Relaxed structures: Mg0.25Zn0.75O/ZnO on Mg0.25Zn0.75O(10−10)

Each layer is strained to the substrate's lattice, and an alloy is one quasirandom cell.

Bulk Mg0.25Zn0.75O, strained in its (10-10) plane (4 Mg, 16 O and 12 Zn atoms), relaxed in r2SCAN+rVV10:
32
Lattice="10.42 0 0 0 6.46 0 0 -3.23 5.5986" pbc="T T T"
O 0.663 1.611 0.938
Zn 3.9 1.59 0.934
O 5.881 1.613 0.934
Zn 9.105 1.629 0.927
O 5.881 4.837 0.928
Zn 9.11 4.834 0.923
O 0.666 4.851 0.937
Zn 3.901 4.867 0.941
Mg 1.274 0.001 1.864
O 3.242 0 1.885
Zn 6.505 -0.012 1.87
O 8.494 0 1.866
Zn 1.301 3.23 1.853
O 3.285 3.228 1.867
Mg 6.479 3.231 1.867
O 8.451 3.232 1.862
O 0.677 0.004 3.728
Mg 3.895 -0.006 3.731
O 5.861 0.009 3.736
Zn 9.115 0.011 3.742
O 0.671 3.23 3.727
Zn 3.895 3.234 3.748
O 5.877 3.219 3.726
Zn 9.113 3.228 3.72
Zn 1.288 -1.611 4.674
O 3.269 -1.607 4.668
Zn 6.494 -1.621 4.654
O 8.479 -1.614 4.658
Zn 1.298 1.616 4.675
O 3.283 1.605 4.667
Mg 6.487 1.618 4.667
O 8.458 1.621 4.662

Bulk ZnO, strained in its (10-10) plane (ZnO), relaxed in r2SCAN+rVV10:
{"group": "Cmc2_1", "cell": {"a": 3.23, "b": 5.592, "c": 5.21}, "sites": [["O", "4a", 0, 0.3333, 0.8729], ["Zn", "4a", 0, 0.3333, 0.2521]]}

A superlattice of the two layers (8 Mg, 64 O and 56 Zn atoms), relaxed in r2SCAN:
128
Lattice="10.42 0 0 0 6.46 0 0 0 22.3815" pbc="T T T"
O 0.666 1.611 0.945
Zn 3.899 1.597 0.94
Zn 9.108 1.633 0.939
O 5.873 4.847 0.946
Zn 9.11 4.834 0.94
O 0.667 4.853 0.945
Zn 3.895 4.867 0.938
O 5.877 1.624 0.952
Mg 1.279 0.002 1.862
O 3.242 0.001 1.887
Zn 6.505 0 1.88
O 8.489 0.004 1.872
Zn 1.298 3.231 1.862
O 3.281 3.232 1.869
Mg 6.484 3.241 1.87
O 8.448 3.234 1.874
O 0.676 0.004 3.721
O 5.857 0.019 3.745
Zn 9.114 0.013 3.744
O 0.668 3.23 3.735
Zn 3.897 3.235 3.747
O 5.881 3.223 3.726
Zn 9.11 3.229 3.731
Mg 3.894 6.454 3.728
Zn 1.298 1.613 4.673
O 3.283 1.601 4.66
Mg 6.49 1.626 4.671
O 8.455 1.621 4.667
Zn 6.49 4.845 4.659
Zn 1.289 4.851 4.673
O 3.271 4.856 4.663
O 8.476 4.85 4.662
O 0.667 1.622 6.535
Zn 3.9 1.634 6.532
O 5.881 1.606 6.526
Zn 9.11 1.603 6.525
O 0.664 4.838 6.536
Zn 3.898 4.822 6.529
O 5.879 4.85 6.538
Zn 9.104 4.859 6.528
Mg 6.48 0.005 7.468
O 8.446 0.002 7.461
Mg 1.279 3.23 7.455
O 3.242 3.228 7.477
Zn 6.502 3.22 7.466
O 8.489 3.23 7.462
Zn 1.298 6.459 7.451
O 3.282 6.458 7.462
Zn 3.898 0 9.341
O 0.68 3.23 9.315
Mg 3.894 3.22 9.317
O 5.856 3.242 9.331
Zn 9.118 3.239 9.334
O 5.882 6.442 9.325
O 0.667 6.457 9.322
Zn 9.11 6.455 9.317
Zn 6.495 1.613 10.241
Zn 1.292 1.613 10.263
O 3.272 1.622 10.252
O 8.477 1.616 10.25
Zn 1.301 4.845 10.262
O 3.285 4.826 10.253
Mg 6.496 4.84 10.264
O 8.458 4.847 10.254
O 0.661 1.612 12.124
Zn 3.897 1.608 12.119
O 5.876 1.612 12.118
Zn 9.103 1.613 12.117
O 0.665 4.843 12.122
Zn 3.9 4.844 12.126
O 5.878 4.841 12.116
Zn 9.109 4.845 12.113
Zn 1.293 3.227 13.058
O 3.269 3.225 13.055
Zn 6.499 3.23 13.059
O 8.478 3.23 13.05
Zn 1.292 6.458 13.059
O 3.268 6.457 13.057
Zn 6.499 6.454 13.058
O 8.477 6.457 13.052
O 0.663 3.228 14.923
Zn 3.897 3.227 14.92
O 5.873 3.228 14.925
Zn 9.107 3.229 14.917
O 0.663 6.458 14.924
Zn 3.897 6.458 14.922
O 5.873 6.458 14.925
Zn 9.107 6.459 14.918
Zn 1.291 1.613 15.859
O 3.267 1.613 15.855
Zn 6.502 1.613 15.859
O 8.478 1.614 15.852
Zn 1.292 4.843 15.859
O 3.268 4.842 15.855
Zn 6.502 4.843 15.859
O 8.478 4.844 15.853
O 0.663 1.614 17.725
Zn 3.897 1.615 17.721
O 5.873 1.615 17.725
Zn 9.107 1.615 17.719
O 0.663 4.845 17.724
Zn 3.897 4.844 17.721
O 5.873 4.844 17.725
Zn 9.107 4.845 17.719
Zn 1.292 -0.001 18.66
O 3.267 0 18.654
Zn 6.503 0 18.658
O 8.479 0 18.656
Zn 1.293 3.229 18.657
O 3.269 3.23 18.658
Zn 6.502 3.23 18.662
O 8.478 3.23 18.653
O 0.664 0.001 20.526
Zn 3.896 0.001 20.519
O 5.871 0.003 20.522
Zn 9.107 0.002 20.523
O 0.66 3.231 20.521
Zn 3.898 3.231 20.525
O 5.875 3.231 20.529
Zn 9.105 3.232 20.518
Zn 1.289 1.621 21.459
O 3.267 1.615 21.457
Zn 6.498 1.612 21.466
O 8.477 1.618 21.456
Zn 1.289 4.841 21.459
O 3.266 4.847 21.454
O 8.477 4.846 21.456
Zn 6.499 4.853 21.462
